Relaxed crystal structures

SrMn3HfN5 (P4/nmm), relaxed in r2SCAN:
{"group": "P4/nmm", "origin": 2, "cell": {"a": 5.442, "c": 9.667}, "sites": [["Sr", "2c", 0.25, 0.25, 0.0053], ["Mn", "2c", 0.25, 0.25, 0.7067], ["Mn", "4f", 0.75, 0.25, 0.2111], ["Hf", "2c", 0.25, 0.25, 0.3316], ["N", "2c", 0.25, 0.25, 0.5293], ["N", "8j", 0.0029, 0.0029, 0.7763]]}

SrMn3HfN5 (R3m), relaxed in r2SCAN:
{"group": "R3m", "cell": {"a": 3.257, "c": 40.454}, "sites": [["Sr", "3a", 0, 0, 0.2885], ["Hf", "3a", 0, 0, 0.6952], ["Mn", "3a", 0, 0, 0.4343], ["Mn", "3a", 0, 0, 0.1611], ["Mn", "3a", 0, 0, 0.8895], ["N", "3a", 0, 0, -0.0022], ["N", "3a", 0, 0, 0.3881], ["N", "3a", 0, 0, 0.1149], ["N", "3a", 0, 0, 0.8412], ["N", "3a", 0, 0, 0.5757]]}

SrMn3HfN5 (R3m), relaxed in r2SCAN:
{"group": "R3m", "cell": {"a": 3.154, "c": 39.103}, "sites": [["Sr", "3a", 0, 0, 0.2851], ["Hf", "3a", 0, 0, 0.6964], ["Mn", "3a", 0, 0, 0.096], ["Mn", "3a", 0, 0, 0.4885], ["Mn", "3a", 0, 0, 0.8818], ["N", "3a", 0, 0, -0.0005], ["N", "3a", 0, 0, 0.3949], ["N", "3a", 0, 0, 0.7918], ["N", "3a", 0, 0, 0.1859], ["N", "3a", 0, 0, 0.5746]]}

SrMn3HfN5 (Cmcm), relaxed in r2SCAN:
{"group": "Cmcm", "cell": {"a": 4.139, "b": 28.778, "c": 4.128}, "sites": [["Sr", "4c", 0, 0.2892, 0.25], ["Hf", "4c", 0, 0.1325, 0.25], ["Mn", "4c", 0, 0.3986, 0.25], ["Mn", "4c", 0, 0.5377, 0.25], ["Mn", "4c", 0, 0.9645, 0.25], ["N", "4c", 0, 0.2019, 0.25], ["N", "4c", 0, 0.6098, 0.25], ["N", "4c", 0, 0.8907, 0.25], ["N", "4c", 0, 0.0339, 0.25], ["N", "4c", 0, 0.4672, 0.25]]}

SrMn3HfN5 (P4/nmm), relaxed in r2SCAN:
{"group": "P4/nmm", "origin": 2, "cell": {"a": 4.131, "c": 57.485}, "sites": [["Sr", "2c", 0.25, 0.25, 0.7299], ["Sr", "2c", 0.25, 0.25, 0.3101], ["Sr", "2c", 0.25, 0.25, 0.5903], ["Sr", "2c", 0.25, 0.25, 0.4504], ["Hf", "2c", 0.25, 0.25, 0.2315], ["Hf", "2c", 0.25, 0.25, 0.6524], ["Hf", "2c", 0.25, 0.25, 0.3727], ["Hf", "2c", 0.25, 0.25, 0.5125], ["Mn", "2c", 0.25, 0.25, 0], ["Mn", "4f", 0.75, 0.25, 0.0364], ["Mn", "2c", 0.25, 0.25, 0.0731], ["Mn", "2c", 0.25, 0.25, 0.9272], ["Mn", "4f", 0.75, 0.25, 0.1099], ["Mn", "2c", 0.25, 0.25, 0.1466], ["Mn", "2c", 0.25, 0.25, 0.8546], ["Mn", "4f", 0.75, 0.25, 0.1829], ["Mn", "2c", 0.25, 0.25, 0.7846], ["N", "2a", 0.75, 0.25, 0], ["N", "2c", 0.25, 0.25, 0.0363], ["N", "2c", 0.25, 0.25, 0.9638], ["N", "4f", 0.75, 0.25, 0.0729], ["N", "2c", 0.25, 0.25, 0.1101], ["N", "2c", 0.25, 0.25, 0.8903], ["N", "4f", 0.75, 0.25, 0.1461], ["N", "2c", 0.25, 0.25, 0.1813], ["N", "2c", 0.25, 0.25, 0.8192], ["N", "4f", 0.75, 0.25, 0.2198], ["N", "2c", 0.25, 0.25, 0.2662], ["N", "2c", 0.25, 0.25, 0.6867], ["N", "4f", 0.75, 0.25, 0.3602], ["N", "2c", 0.25, 0.25, 0.407], ["N", "2c", 0.25, 0.25, 0.5469], ["N", "2b", 0.75, 0.25, 0.5]]}

SrMn3HfN5 (Cmc21), relaxed in r2SCAN:
{"group": "Cmc2_1", "cell": {"a": 3.127, "b": 10.102, "c": 15.841}, "sites": [["Sr", "4a", 0, 0.1711, 0.25], ["Hf", "4a", 0, 0.0841, 0.8726], ["Mn", "4a", 0, 0.3501, 0.9621], ["Mn", "4a", 0, 0.6024, 0.0391], ["Mn", "4a", 0, 0.9278, 0.1398], ["N", "4a", 0, -0.0313, 0.0091], ["N", "4a", 0, 0.7174, 0.9342], ["N", "4a", 0, 0.5371, 0.1493], ["N", "4a", 0, 0.4428, 0.8603], ["N", "4a", 0, 0.8675, 0.2498]]}

SrMn3HfN5 (Cmcm), relaxed in r2SCAN:
{"group": "Cmcm", "cell": {"a": 3.578, "b": 34.374, "c": 4.172}, "sites": [["Sr", "4c", 0, 0.2858, 0.25], ["Mn", "4c", 0, 0.158, 0.25], ["Mn", "4c", 0, 0.3751, 0.25], ["Hf", "4c", 0, 0.5637, 0.25], ["Mn", "4c", 0, 0.9718, 0.25], ["N", "4c", 0, 0.2106, 0.25], ["N", "4c", 0, 0.6241, 0.25], ["N", "4c", 0, 0.8499, 0.25], ["N", "4c", 0, 0.0314, 0.25], ["N", "4c", 0, 0.4395, 0.25]]}

SrMn3HfN5 (Cmcm), relaxed in r2SCAN:
{"group": "Cmcm", "cell": {"a": 3.843, "b": 33.187, "c": 4.016}, "sites": [["Sr", "4c", 0, 0.2851, 0.25], ["Hf", "4c", 0, 0.1468, 0.25], ["Mn", "4c", 0, 0.3889, 0.25], ["Mn", "4c", 0, 0.5522, 0.25], ["Mn", "4c", 0, 0.9687, 0.25], ["N", "4c", 0, 0.2073, 0.25], ["N", "4c", 0, 0.6187, 0.25], ["N", "4c", 0, 0.8728, 0.25], ["N", "4c", 0, 0.0334, 0.25], ["N", "4c", 0, 0.4513, 0.25]]}

SrMn3HfN5 (Pmmn), relaxed in r2SCAN:
{"group": "Pmmn", "origin": 2, "cell": {"a": 3.837, "b": 4.009, "c": 66.857}, "sites": [["Sr", "2a", 0.25, 0.25, 0.7065], ["Sr", "2a", 0.25, 0.25, 0.3285], ["Sr", "2a", 0.25, 0.25, 0.5806], ["Sr", "2a", 0.25, 0.25, 0.4546], ["Hf", "2a", 0.25, 0.25, 0.2597], ["Hf", "2a", 0.25, 0.25, 0.638], ["Hf", "2a", 0.25, 0.25, 0.3861], ["Hf", "2a", 0.25, 0.25, 0.5121], ["Mn", "2a", 0.25, 0.25, 0.0049], ["Mn", "2b", 0.75, 0.25, 0.0464], ["Mn", "2a", 0.25, 0.25, 0.0879], ["Mn", "2b", 0.75, 0.25, 0.1294], ["Mn", "2a", 0.25, 0.25, 0.171], ["Mn", "2b", 0.75, 0.25, 0.2127], ["Mn", "2b", 0.75, 0.25, 0.9634], ["Mn", "2a", 0.25, 0.25, 0.9219], ["Mn", "2b", 0.75, 0.25, 0.8804], ["Mn", "2a", 0.25, 0.25, 0.839], ["Mn", "2b", 0.75, 0.25, 0.7977], ["Mn", "2a", 0.25, 0.25, 0.758], ["N", "2b", 0.75, 0.25, 0.9956], ["N", "2a", 0.25, 0.25, 0.0371], ["N", "2b", 0.75, 0.25, 0.0786], ["N", "2a", 0.25, 0.25, 0.1201], ["N", "2b", 0.75, 0.25, 0.1616], ["N", "2a", 0.25, 0.25, 0.2032], ["N", "2b", 0.75, 0.25, 0.2457], ["N", "2a", 0.25, 0.25, 0.9541], ["N", "2b", 0.75, 0.25, 0.9126], ["N", "2a", 0.25, 0.25, 0.8711], ["N", "2b", 0.75, 0.25, 0.8298], ["N", "2a", 0.25, 0.25, 0.789], ["N", "2b", 0.75, 0.25, 0.75], ["N", "2a", 0.25, 0.25, 0.2898], ["N", "2a", 0.25, 0.25, 0.668], ["N", "2b", 0.75, 0.25, 0.3724], ["N", "2b", 0.75, 0.25, 0.6243], ["N", "2a", 0.25, 0.25, 0.4161], ["N", "2a", 0.25, 0.25, 0.5421], ["N", "2b", 0.75, 0.25, 0.4984]]}

SrMn3HfN5 (Cmcm), relaxed in HSE06:
{"group": "Cmcm", "cell": {"a": 4.181, "b": 28.554, "c": 4.184}, "sites": [["Sr", "4c", 0, 0.2887, 0.25], ["Hf", "4c", 0, 0.1318, 0.25], ["Mn", "4c", 0, 0.3974, 0.25], ["Mn", "4c", 0, 0.5372, 0.25], ["Mn", "4c", 0, 0.9645, 0.25], ["N", "4c", 0, 0.2018, 0.25], ["N", "4c", 0, 0.61, 0.25], ["N", "4c", 0, 0.8905, 0.25], ["N", "4c", 0, 0.0338, 0.25], ["N", "4c", 0, 0.4676, 0.25]]}

SrMn3HfN5 (Cmcm), relaxed in HSE06:
{"group": "Cmcm", "cell": {"a": 3.844, "b": 33.543, "c": 4.003}, "sites": [["Sr", "4c", 0, 0.2844, 0.25], ["Hf", "4c", 0, 0.1477, 0.25], ["Mn", "4c", 0, 0.3878, 0.25], ["Mn", "4c", 0, 0.5515, 0.25], ["Mn", "4c", 0, 0.9677, 0.25], ["N", "4c", 0, 0.2077, 0.25], ["N", "4c", 0, 0.62, 0.25], ["N", "4c", 0, 0.8721, 0.25], ["N", "4c", 0, 0.0342, 0.25], ["N", "4c", 0, 0.4516, 0.25]]}

SrMn3HfN5 (C2/c), relaxed in r2SCAN:
{"group": "C2/c", "cell": {"a": 8.545, "b": 8.026, "c": 14.737, "beta": 94.99}, "sites": [["Sr", "8f", 0.1598, 0.082, 0.1722], ["Mn", "4e", 0, 0.4423, 0.25], ["Mn", "4e", 0, 0.7726, 0.25], ["Mn", "8f", 0.0258, 0.4059, 0.4254], ["Mn", "8f", 0.1109, 0.208, 0.9443], ["Hf", "8f", 0.2414, 0.1255, 0.408], ["N", "8f", 0.0393, 0.3998, 0.6601], ["N", "8f", 0.0881, 0.2141, 0.5022], ["N", "8f", 0.0981, 0.0686, 0.835], ["N", "8f", 0.1328, 0.3084, 0.3238], ["N", "8f", 0.1797, 0.408, 0.0111]]}
